Relaxed crystal structures

HgSCl (P-3m1), relaxed in r2SCAN+rVV10:
{"group": "P-3m1", "cell": {"a": 4.106, "c": 11.745}, "sites": [["Hg", "2d", "1/3", "2/3", 0.1914], ["S", "2c", 0, 0, 0.0888], ["Cl", "2d", "1/3", "2/3", 0.3883]]}

Hg2(S2)(SO4) (C2), relaxed in r2SCAN+rVV10:
{"group": "C2", "cell": {"a": 8.08, "b": 7.489, "c": 5.023, "beta": 92.1}, "sites": [["Hg", "4c", 0.2394, 0.75, 0.0037], ["S", "4c", 0.9141, 0.0088, 0.1533], ["S", "2b", 0, 0.4884, 0.5], ["O", "4c", -0.0001, 0.6026, 0.2585], ["O", "4c", 0.8481, 0.3761, 0.4939]]}

Hg2(S2)(SO4) (P21/m), relaxed in r2SCAN+rVV10:
{"group": "P2_1/m", "cell": {"a": 8.29, "b": 7.346, "c": 4.716, "beta": 91.78}, "sites": [["Hg", "2a", 0, 0, 0], ["Hg", "2b", 0.5, 0, 0], ["S", "2e", 0.1713, 0.25, 0.138], ["S", "2e", 0.3404, 0.25, 0.8132], ["S", "2e", 0.7462, 0.25, 0.5293], ["O", "2e", 0.5752, 0.25, 0.4162], ["O", "2e", 0.7419, 0.25, 0.8475], ["O", "4f", 0.8307, 0.0839, 0.4392]]}

HgOS (R-3m), relaxed in r2SCAN+rVV10:
{"group": "R-3m", "cell": {"a": 11.015, "c": 14.828}, "sites": [["Hg", "6c", 0, 0, 0.3808], ["Hg", "18f", 0.302, 0, 0], ["O", "6c", 0, 0, 0.2266], ["O", "18h", 0.0739, 0.9261, 0.9051], ["S", "6c", 0, 0, 0.1269], ["S", "18h", 0.1279, 0.8721, 0.5781]]}

Hg5(SO4)S4 (I-4), relaxed in r2SCAN+rVV10:
{"group": "I-4", "cell": {"a": 9.356, "c": 6.298}, "sites": [["Hg", "2a", 0, 0, 0], ["Hg", "8g", 0.2803, 0.88, 0.3351], ["S", "8g", 0.1658, 0.1072, 0.2887], ["S", "2c", 0, 0.5, 0.25], ["O", "8g", 0.4698, 0.8735, 0.6141]]}

Hg5(SO4)S4 (P1), relaxed in r2SCAN+rVV10:
{"group": "P1", "cell": {"a": 7.12, "b": 7.487, "c": 11.449, "alpha": 107.44, "beta": 97.37, "gamma": 104.03}, "sites": [["Hg", "1a", 0, 0, 0], ["Hg", "1a", 0.0162, 0.4232, 0.2142], ["Hg", "1a", 0.0809, 0.1811, 0.7405], ["Hg", "1a", 0.1492, 0.7431, 0.5906], ["Hg", "1a", 0.2788, 0.6826, 0.9825], ["Hg", "1a", 0.512, 0.2032, 0.2034], ["Hg", "1a", 0.5461, 0.514, 0.5271], ["Hg", "1a", 0.5676, 0.0287, 0.5393], ["Hg", "1a", 0.6006, 0.5064, 0.8185], ["Hg", "1a", 0.6962, 0.7592, 0.1947], ["O", "1a", 0.0378, 0.3418, 0.4361], ["O", "1a", 0.2849, 0.1702, 0.4402], ["O", "1a", 0.4578, 0.2187, 0.8709], ["O", "1a", 0.5149, 0.9151, 0.7543], ["O", "1a", 0.5313, 0.002, 0.9787], ["O", "1a", 0.7889, 0.1831, 0.9037], ["O", "1a", 0.9619, 0.0336, 0.479], ["O", "1a", 0.9909, 0.0362, 0.2702], ["S", "1a", 0.0678, 0.1462, 0.4083], ["S", "1a", 0.2336, 0.323, 0.0871], ["S", "1a", 0.246, 0.51, 0.7647], ["S", "1a", 0.3658, 0.6963, 0.4458], ["S", "1a", 0.3942, 0.869, 0.2035], ["S", "1a", 0.5737, 0.0787, 0.8755], ["S", "1a", 0.7436, 0.3644, 0.6276], ["S", "1a", 0.7622, 0.5261, 0.3054], ["S", "1a", 0.8649, 0.6793, 0.0059], ["S", "1a", 0.9361, 0.8516, 0.717]]}

HgSCl (C2/m), relaxed in r2SCAN+rVV10:
{"group": "C2/m", "cell": {"a": 9.409, "b": 6.674, "c": 4.794, "beta": 113.96}, "sites": [["Hg", "4e", 0.25, 0.25, 0], ["S", "4i", -0.0392, 0, 0.1722], ["Cl", "4i", 0.1469, 0.5, 0.3804]]}

Hg2(S3)(SO4) (P21/m), relaxed in r2SCAN+rVV10:
{"group": "P2_1/m", "cell": {"a": 11.55, "b": 7.516, "c": 5.821, "beta": 134.62}, "sites": [["Hg", "2a", 0, 0, 0], ["Hg", "2b", 0.5, 0, 0], ["S", "2e", 0.1915, 0.25, 0.2385], ["S", "2e", 0.2188, 0.25, 0.9221], ["S", "2e", 0.4663, 0.25, 0.2192], ["S", "2e", 0.2043, 0.75, 0.769], ["O", "2e", 0.098, 0.75, 0.8259], ["O", "2e", 0.3783, 0.75, 1.087], ["O", "4f", 0.1765, 0.589, 0.5867]]}

Hg2(S3)(SO4) (P-1), relaxed in r2SCAN+rVV10:
{"group": "P-1", "cell": {"a": 11.464, "b": 7.724, "c": 5.091, "alpha": 88.89, "beta": 127.2, "gamma": 91.44}, "sites": [["Hg", "1a", 0, 0, 0], ["Hg", "1c", 0, 0.5, 0], ["Hg", "1d", 0.5, 0, 0], ["Hg", "1e", 0.5, 0.5, 0], ["S", "2i", 0.1599, 0.2557, 0.1704], ["S", "2i", 0.2102, 0.2201, 0.8489], ["S", "2i", 0.4349, 0.2458, 0.1799], ["S", "2i", 0.2167, 0.7558, 0.7425], ["O", "2i", 0.0858, 0.7787, 0.7309], ["O", "2i", 0.3538, 0.7653, 0.0858], ["O", "2i", 0.2084, 0.5843, 0.603], ["O", "2i", 0.2249, 0.8946, 0.5441]]}

HgOS (I-4), relaxed in r2SCAN+rVV10:
{"group": "I-4", "cell": {"a": 5.991, "c": 12.878}, "sites": [["Hg", "8g", 0.3043, 0.2969, 0.1446], ["S", "2a", 0, 0, 0], ["S", "2b", 0, 0, 0.5], ["S", "2c", 0, 0.5, 0.25], ["S", "2d", 0, 0.5, 0.75], ["O", "8g", 0.1963, -0.0522, 0.0658]]}

HgOS (P21), relaxed in r2SCAN+rVV10:
{"group": "P2_1", "cell": {"a": 5.788, "b": 12.339, "c": 6.406, "beta": 92.68}, "sites": [["Hg", "2a", 0.0257, 0, 0.0796], ["Hg", "2a", 0.08, 0.3496, 0.4738], ["Hg", "2a", 0.3491, 0.0302, 0.5662], ["Hg", "2a", 0.3671, 0.2625, 0.0195], ["O", "2a", 0.0401, 0.1491, 0.804], ["O", "2a", 0.2523, 0.5846, 0.4456], ["O", "2a", 0.2518, 0.7744, 0.3343], ["O", "2a", 0.359, 0.6309, 0.0976], ["S", "2a", 0.205, 0.155, 0.2944], ["S", "2a", 0.2064, 0.6616, 0.2701], ["S", "2a", 0.2256, 0.8907, 0.7995], ["S", "2a", 0.3202, 0.41, 0.7728]]}

HgOS (R3), relaxed in r2SCAN+rVV10:
{"group": "R3", "cell": {"a": 9.013, "c": 9.996}, "sites": [["Hg", "9b", 0.0895, 0.4017, 0], ["Hg", "3a", 0, 0, 0.5893], ["S", "9b", 0.466, 0.4436, 0.8562], ["S", "3a", 0, 0, -0.1013], ["O", "3a", 0, 0, 0.0442], ["O", "9b", 0.1473, -0.0141, 0.8436]]}

HgOS (P63), relaxed in HSEsol:
{"group": "P6_3", "cell": {"a": 8.507, "c": 7.128}, "sites": [["Hg", "6c", 0.2815, 0.182, 0.107], ["Hg", "2b", "1/3", "2/3", -0.0196], ["S", "6c", 0.1248, 0.3273, 0.9466], ["S", "2b", "2/3", "1/3", 0.9227], ["O", "2b", "2/3", "1/3", 0.1299], ["O", "6c", 0.5006, 0.3281, 0.8554]]}

HgOS (P1), relaxed in r2SCAN+rVV10:
{"group": "P1", "cell": {"a": 8.481, "b": 8.736, "c": 7.167, "alpha": 86.92, "beta": 91.31, "gamma": 119.81}, "sites": [["Hg", "1a", 0.3065, 0.207, 0.107], ["Hg", "1a", 0.7198, -0.0285, 0.1692], ["Hg", "1a", 0.9355, 0.7459, -0.0051], ["Hg", "1a", 0.709, 0.9438, 0.6708], ["Hg", "1a", 0.1171, 0.7763, 0.5894], ["Hg", "1a", 0.1379, 0.2192, 0.516], ["Hg", "1a", 0.1672, 0.5028, 0.9153], ["Hg", "1a", 0.6644, 0.4673, 0.4223], ["S", "1a", 0.0866, 0.203, 0.8878], ["S", "1a", 0.6474, 0.7511, 0.9426], ["S", "1a", 0.2397, 0.8066, 0.8988], ["S", "1a", 0.9083, 0.7625, 0.3613], ["S", "1a", 0.3958, 0.1795, 0.4219], ["S", "1a", 0.8245, 0.1646, 0.4224], ["S", "1a", 0.7011, 0.3308, 0.8873], ["S", "1a", 0.3488, 0.6266, 0.393], ["O", "1a", 0.8027, 0.4211, 0.058], ["O", "1a", 0.1819, 0.5305, 0.5142], ["O", "1a", 0.5324, 0.342, 0.8673], ["O", "1a", 0.6552, 0.1435, 0.9046], ["O", "1a", 0.8184, 0.4228, 0.7211], ["O", "1a", 0.5075, 0.6496, 0.5053], ["O", "1a", 0.3718, 0.8, 0.3295], ["O", "1a", 0.3259, 0.5157, 0.2335]]}

HgOS (Ama2), relaxed in r2SCAN+rVV10:
{"group": "Ama2", "cell": {"a": 7.17, "b": 14.868, "c": 8.627}, "sites": [["Hg", "4a", 0, 0, 0], ["Hg", "4b", 0.25, 0.1662, 0.2434], ["Hg", "8c", 0.0006, 0.1229, 0.6049], ["O", "4b", 0.25, 0.2529, 0.6175], ["O", "4b", 0.25, 0.4135, 0.6704], ["O", "8c", 0.0818, 0.3108, 0.8396], ["S", "4b", 0.25, 0.0526, 0.4658], ["S", "4b", 0.25, 0.1049, 0.9698], ["S", "4b", 0.25, 0.3224, 0.7406], ["S", "4b", 0.25, 0.3372, 0.2706]]}
